Relaxed surfaces of BeGeN2 (I-42d)

Miller indices refer to the conventional cell with roughly a = 4.2 Å, c = 8.4 Å. A slab's termination, or an adsorbate's site, needn't be the most stable one. Unless it was free, the lattice is the bulk crystal's, which may come from another functional.

A (110) slab (8 Be, 8 Ge and 16 N atoms), relaxed in r2SCAN+rVV10:
32
Lattice="5.1384 0 0 -1.7544 4.8296 0 0 0 24.3283" pbc="T T F"
N 0.078 1.823 6.984
N 1.655 4.123 7.011
Ge 4.96 0.063 7.18
Be 1.554 2.523 7.218
N 2.541 1.755 8.406
Be 0.826 4.828 8.391
Ge -0.869 2.415 8.453
N -0.811 4.255 8.503
N 1.733 4.262 9.898
Be 0.013 0.003 9.977
N -0.035 1.764 10.009
Ge 1.708 2.405 9.957
Be -0.857 2.407 11.424
N -0.902 4.176 11.37
Ge 0.84 4.82 11.421
N 2.606 1.846 11.48
N 0.036 1.846 12.849
Be 1.712 2.407 12.905
Ge -1.729 4.82 12.907
N 1.668 4.176 12.959
N 2.534 1.764 14.319
Be 2.582 0.003 14.351
Ge -0.861 2.405 14.371
N -0.836 4.262 14.431
N 1.758 4.255 15.826
N -0.029 1.755 15.923
Ge 1.7 2.415 15.875
Be -1.744 4.828 15.938
Ge 2.39 0.063 17.148
Be 4.124 2.523 17.11
N 2.647 1.823 17.345
N -0.914 4.123 17.317

A (102) slab (14 Be, 14 Ge and 28 N atoms), relaxed in r2SCAN+rVV10:
56
Lattice="4.1699 0 0 0 11.8485 0 0 0 22.8948" pbc="T T F"
N 1.024 11.808 6.933
N 1.137 3.027 6.978
N 1.214 5.914 7.029
N 1.034 8.758 7.001
Ge 1.935 1.456 7.199
Be 1.93 4.511 7.237
Be 1.895 7.369 7.202
Ge 1.907 10.235 7.156
Ge 0.036 5.957 8.363
N 3.144 7.479 8.419
Be 0.001 8.865 8.423
N 3.207 1.413 8.504
Ge 0.02 3.001 8.467
N 3.087 4.45 8.479
N 3.236 10.379 8.457
Be 4.167 11.825 8.491
N 1.069 0.062 9.906
Be 2.085 1.495 10.007
N 1.14 2.965 9.969
Be 2.095 4.49 9.968
N 1.039 5.882 10.016
Ge 2.105 7.395 9.964
N 0.984 8.894 9.966
Ge 2.107 10.352 9.982
Ge 0.023 0.014 11.45
N 3.078 1.508 11.447
Ge 0.023 3.002 11.445
N 3.152 4.524 11.392
Be 0.031 5.97 11.43
N 3.224 7.432 11.447
Be 0.031 8.895 11.465
N 3.152 10.341 11.503
N 1.14 0.052 12.926
Be 2.085 1.521 12.887
Ge 2.107 4.513 12.913
N 0.984 5.971 12.929
Ge 2.105 7.47 12.931
N 1.039 8.983 12.879
Be 2.095 10.375 12.927
N 1.069 2.955 12.989
Ge 0.02 0.016 14.427
N 3.207 1.604 14.391
Be 4.167 3.04 14.404
N 3.236 4.486 14.438
N 3.087 10.414 14.416
Be 0.001 5.999 14.472
N 3.144 7.385 14.476
Ge 0.036 8.908 14.532
Ge 1.935 1.561 15.696
Ge 1.907 4.63 15.738
Be 1.895 7.496 15.692
Be 1.93 10.353 15.658
N 1.034 6.107 15.894
N 1.214 8.951 15.866
N 1.137 11.837 15.917
N 1.024 3.057 15.962

A (111) slab (16 Be, 16 Ge and 32 N atoms), relaxed in r2SCAN+rVV10 with the first 24 atoms held:
64
Lattice="5.8971 0 0 -2.9486 8.9179 0 0 0 24.7342" pbc="T T F"
N 3.003 4.495 10.428
N -0.054 4.459 10.531
Be -1.474 5.47 10.827
Ge 1.474 5.47 10.827
N 1.42 2.022 11.124
N 4.477 1.986 11.226
Be 0 2.997 11.523
Ge 2.949 2.997 11.523
N 0.054 8.466 11.82
N 2.894 8.431 11.922
Ge 1.474 0.523 12.219
Be 4.423 0.523 12.219
N -1.528 5.993 12.515
N 1.528 5.957 12.618
Ge 0 6.968 12.914
Be 2.949 6.968 12.914
N 0.054 3.52 13.211
N 2.894 3.484 13.313
Ge -1.474 4.495 13.61
Be 1.474 4.495 13.61
N 4.369 1.047 13.907
N 1.528 1.011 14.009
Ge 0 2.022 14.306
Be 2.949 2.022 14.306
N 1.566 7.934 7.031
N -1.556 7.971 7.02
Be 1.453 6.301 7.474
Ge 0.029 8.617 7.49
Be 2.938 8.648 7.501
N 0.033 5.48 7.643
N 2.819 5.444 7.842
Ge -1.519 6.364 7.95
N 4.37 3.024 8.366
N 1.552 2.992 8.631
Be 2.945 3.921 8.555
Ge 0.006 3.962 8.642
N 0.046 0.534 9.021
N 2.895 0.518 9.133
Be 1.469 1.498 9.365
Ge 4.425 1.545 9.386
N -1.424 6.918 9.832
N 1.409 7.019 9.87
Be -0.021 7.918 10.125
Ge 2.968 7.938 10.115
N 2.999 7.496 14.616
N -0.071 7.451 14.723
Be -1.46 8.477 14.976
Ge 1.442 8.474 15.02
N 1.411 5.024 15.33
N -1.413 4.954 15.436
Ge 2.954 5.985 15.709
Be 0.008 5.973 15.765
N 3.024 2.564 16.071
Be 4.416 3.43 16.125
N -0.061 2.504 16.171
Ge 1.496 3.531 16.41
N 4.508 0.047 16.828
N 1.467 0.156 16.808
Be 0.016 0.911 16.827
N 0.126 6.529 17.422
Ge 3.037 1.172 17.533
N 2.922 6.535 17.47
Ge -1.391 7.391 17.511
Be 1.502 7.389 17.493

A (112) slab (10 Be, 10 Ge and 20 N atoms), relaxed in r2SCAN+rVV10 with the first 14 atoms held:
40
Lattice="5.1384 0 0 0 5.8971 0 0 0 24.2072" pbc="T T F"
Be 0 0 10.013
Be 2.569 1.474 10.013
Ge 0 2.949 10.013
Ge 2.569 4.423 10.013
N 2.616 1.528 11.78
N 0.047 5.843 11.78
N 5.123 3.003 11.868
N 2.554 4.369 11.868
Ge 3.446 0 12.428
Ge 0.877 1.474 12.428
Be 3.446 2.949 12.428
Be 0.877 4.423 12.428
N 3.493 2.894 14.194
N 0.924 4.477 14.194
N 0.787 1.537 7.058
N 3.356 5.834 7.058
N 3.255 3.036 7.295
N 0.686 4.336 7.295
Be 1.597 2.936 7.449
Be 4.166 4.435 7.449
Ge 4.184 1.475 7.547
Ge 1.615 5.896 7.547
N 1.757 2.881 9.439
N 4.327 4.49 9.439
N 1.666 0.047 9.492
N 4.235 1.428 9.492
N 3.419 0.064 14.295
N 0.85 1.41 14.295
Ge 1.757 2.922 14.826
Ge 4.326 4.45 14.826
Be 1.739 0.011 14.862
Be 4.308 1.464 14.862
N 4.355 1.541 16.628
N 1.785 5.831 16.628
N 1.693 3.008 16.719
N 4.262 4.364 16.719
Be 0.009 2.95 16.913
Be 2.578 4.421 16.913
Ge 0.056 0.017 17.481
Ge 2.625 1.457 17.481
